Relaxed point defects in Tb2YNi2 (C2/m)

Each is one defect in a periodic cell, named by the atoms that it adds and removes. Nearby atoms may have rearranged, and its site needn't be the most stable one. Unless it was free, the lattice is the bulk crystal's, which may come from another functional.

One interstitial H atom (HNi8Tb8Y4), relaxed in r2SCAN with the lattice free:
21
Lattice="6.6174 -1.8356 0.0351 0.0016 7.3478 0.0014 4.083 -5.5085 9.316" pbc="T T T"
Tb 4.86 1.825 0.044
Tb 4.858 5.523 0.049
Ni 6.743 0.007 1.339
Ni 6.724 3.671 1.397
Ni 2.668 1.837 2.066
Ni 2.673 5.515 2.1
Tb 4.531 3.672 3.034
Tb 4.512 0.006 3.056
Y 7.607 -1.827 3.397
Y 7.645 1.834 3.44
H 4.15 0.002 5.191
Y 3.131 -1.795 5.943
Y 3.127 1.794 5.951
Tb 6.236 -3.668 6.314
Tb 6.151 0 6.284
Ni 8.037 -5.527 7.25
Ni 8.022 -1.815 7.322
Ni 3.99 -3.672 7.979
Ni 3.959 0.003 8.137
Tb 5.814 -5.511 9.289
Tb 5.82 -1.826 9.307
